Relaxed structures from a DFT study of a regular Si-O bond near the interface of amorphous SiO2 on amorphous InGaZnO4 (model 2)

They can include metastable forms and reference structures, such as a clean host or a free molecule. Learned potentials proposed many of the starting structures, and made any amorphous part.

A reaction's end (Ga20H2In20O151Si35Zn20), relaxed in HSE06:
248
Lattice="11 0 0 0 11 0 0 0 26.7144" pbc="T T T"
In 8.384 5.723 0.089
In 0.005 9.069 0.077
O 3.528 9.088 0.117
Zn 9.029 1.178 0.217
O 6.968 1.442 0.202
Zn 10.736 3.526 0.621
O 7.221 3.949 0.59
O 6.746 6.9 0.75
O 6.819 9.464 0.923
Zn 5.887 0.127 0.977
O 9.761 10.582 0.992
Ga 2.547 10.566 1.098
Zn 2.683 7.606 1.226
O 9.78 7.88 1.34
Zn 2.351 2.607 1.746
O 3.988 6.302 1.717
O 4.228 0.047 1.809
O 9.511 2.432 1.752
O 1.466 9.212 1.803
O 0.995 4.105 2.038
O 9.08 5.362 2.084
O 1.644 0.895 2.153
In 8.519 9.267 2.271
Zn 10.569 0.786 2.432
Zn 10.729 6.581 2.352
In 7.915 3.458 2.619
In 5.751 6.691 2.599
O 1.511 6.88 2.942
O 3.518 3.389 2.995
In 2.866 5.312 3.205
O 6.605 2.067 3.41
O 7.476 7.684 3.456
Ga 4.55 10.31 3.497
O 8.92 10.859 3.533
Ga 1.636 8.636 3.637
O 6.769 5.119 3.662
O 3.528 8.804 3.738
In 0.09 3.668 3.845
Ga 8.501 6.03 3.819
O 6.348 10.24 3.782
Zn 4.806 2.444 4.052
O 0.143 1.687 4.213
Zn 1.911 0.879 4.276
Ga 7.359 0.706 4.428
O 9.157 4.104 4.396
O 4.443 6.315 4.434
O 10.079 6.751 4.42
O 3.862 0.667 4.53
O 0.916 10.056 4.609
Zn 10.072 0.152 5.138
O 1.539 4.723 5.082
Zn 6.876 8.722 5.12
Ga 5.736 5.201 5.34
Ga 3.705 7.767 5.471
O 4.564 3.719 5.602
O 1.777 7.835 5.552
O 8.609 1.395 5.652
O 5.021 9.061 5.979
Ga 2.766 3.697 6.122
In 0.236 6.41 6.128
O 8.304 9.611 6.091
O 2.308 1.903 6.202
O 6.622 6.787 6.151
O 6.15 1.025 6.285
In 8.984 3.311 6.4
O 7.02 4.286 6.439
In 4.32 0.096 6.549
Ga 1.085 9.545 6.46
O 10.992 0.043 6.902
O 9.516 5.4 7.122
O 3.935 6.757 7.064
Zn 7.843 0.456 7.292
Ga 0.863 1.587 7.345
Zn 6.124 2.749 7.331
Ga 7.702 5.86 7.349
O 2.685 9.934 7.272
O 10.849 3.116 7.36
O 10.855 8.389 7.443
Zn 5.529 7.812 7.517
Ga 9.036 8.885 7.566
O 2.818 4.182 7.879
O 7.997 2.36 8.12
O 1.043 6.167 8.191
Ga 2.941 6.003 8.381
O 8.149 7.49 8.383
O 4.386 0.666 8.629
Zn 10.91 4.6 8.636
O 8.376 10.185 8.765
Zn 3.336 2.598 8.891
O 1.668 1.539 8.995
O 5.394 3.089 9.105
O 7.114 5.352 9.087
O 5.385 8.824 9.076
Ga 0.627 7.878 9.245
In 3.486 9.772 9.197
O 2.543 7.802 9.605
Ga 8.566 2.765 9.794
O 4.088 5.775 9.858
Ga 8.646 6.254 9.851
O 9.944 1.577 9.97
Ga 5.604 4.712 9.957
O 0.544 9.639 10.027
Zn 9.877 10.634 9.972
O 9.424 4.461 10.131
O 10.248 7.178 10.223
In 7.071 9.027 10.217
Ga 0.65 2.082 10.382
In 5.138 1.355 10.531
O 0.985 3.879 10.782
O 3.602 2.718 10.904
O 3.453 10.683 11.087
O 7.425 2.19 11.152
Ga 3.606 7.121 11.174
O 7.812 7.206 11.227
O 6.09 10.64 11.313
O 8.754 9.817 11.475
Ga 2.632 4 11.698
O 5.921 4.8 11.771
In 1.52 10.175 11.8
O 0.706 1.118 11.909
Zn 10.532 4.678 11.917
O 5.235 7.852 11.86
O 2.909 5.757 12.29
In 9.568 7.973 12.284
O 2.671 8.401 12.348
In 7.684 0.457 12.358
In 4.473 9.649 12.635
Zn 6.858 3.411 12.707
O 10.722 6.327 12.796
In 6.604 6.455 12.832
Zn 1.358 7.172 13.213
O 5.981 1.811 13.288
O 0.162 9.033 13.321
O 10.195 3.351 13.484
O 2.319 3.554 13.456
In 0.866 2.005 13.724
O 7.968 4.667 13.71
O 1.894 10.855 13.84
O 8.127 7.513 13.925
O 8.099 0.003 14.229
O 5.081 10.6 14.284
In 3.287 5.162 14.366
O 5.081 6.376 14.405
Si 0.75 9.98 14.541
Si 5.302 1.142 14.608
Si 9.167 3.992 14.593
O 3.915 1.917 14.995
O 10.58 10.985 15.03
O 2.048 6.703 15.067
Si 9.047 10.648 15.443
O 8.468 2.824 15.493
Si 8.066 7.843 15.516
O 3.892 8.439 15.606
O 1.244 2.002 15.666
O 9.997 4.907 15.682
Si 5.136 7.418 15.679
O 6.508 8.222 15.768
O 1.29 9.1 15.777
O 9.023 9.085 15.846
O 6.22 1.492 15.929
Si 2.737 2.362 15.995
Si 2.392 7.964 16.037
O 2.767 4.049 16.138
O 5.423 4.116 16.148
H 5.557 3.157 16.221
Si 7.696 1.842 16.513
O 8.445 6.677 16.576
O 8.593 0.521 16.73
H 2.922 4.351 17.049
O 4.928 6.5 16.983
Si 9.578 5.628 17.083
O 3.048 1.815 17.471
Si 5.298 5.026 17.479
O 2.435 7.651 17.605
O 7.424 2.516 17.962
O 10.676 6.399 18.013
O 9.093 4.495 18.139
O 0.742 0.606 18.337
O 6.646 5.04 18.311
O 4.088 4.569 18.479
Si 1.999 1.612 18.666
Si 7.721 3.907 18.721
O 1.376 3.032 19.129
Si 2.659 7.838 19.187
O 9.898 9.659 19.255
Si 10.898 10.917 19.539
Si 10.943 6.539 19.631
O 3.159 9.312 19.598
O 3.767 6.823 19.75
O 2.937 0.968 19.814
O 1.252 7.447 19.86
Si 3.953 5.248 19.978
O 9.991 1.04 20.296
O 7.601 3.759 20.32
O 0.179 5.07 20.302
O 9.766 7.347 20.423
Si 1.278 3.892 20.497
Si 2.636 10.544 20.511
Si 9.333 8.9 20.613
O 1.038 10.406 20.582
O 2.719 4.582 20.75
O 5.309 5.064 20.772
O 7.747 8.965 20.985
Si 6.59 4.377 21.441
Si 9.449 0.532 21.744
O 1.015 2.856 21.712
O 7.83 0.485 21.824
O 9.877 9.922 21.813
O 3.25 10.611 21.974
Si 7.284 9.98 22.198
O 5.996 3.169 22.322
O 7.325 5.506 22.294
O 5.689 9.883 22.277
O 10.084 1.49 22.869
Si 4.46 10.617 23.017
Si 0.489 2.268 23.12
O 9.621 5.015 23.398
O 8.834 7.423 23.384
O 4.968 1.071 23.483
Si 8.269 5.907 23.536
Si 5.378 2.607 23.677
O 7.872 9.745 23.698
O 1.401 1.245 24.004
O 4.011 3.355 24.192
O 0.467 3.492 24.153
O 0.953 6.005 24.29
O 3.922 9.868 24.324
Si 8.891 8.686 24.395
Si 10.784 4.898 24.484
O 6.505 2.834 24.823
O 3.235 7.345 24.806
O 7.566 5.658 24.936
O 10.324 9.19 24.857
Si 2.07 6.382 25.396
Si 4.02 8.654 25.366
O 5.598 8.315 25.48
Si 1.215 1.304 25.631
Si 3.485 3.533 25.709
O 8.18 8.208 25.797
O 2.787 4.972 25.9
O 10.233 4.899 26.029
O 10.797 1.866 26.167
O 2.382 2.397 26.23
O 1.549 10.855 26.253
Si 6.362 2.899 26.435
O 1.324 7.159 26.596
Si 6.766 8.243 26.559
O 4.756 3.178 26.692
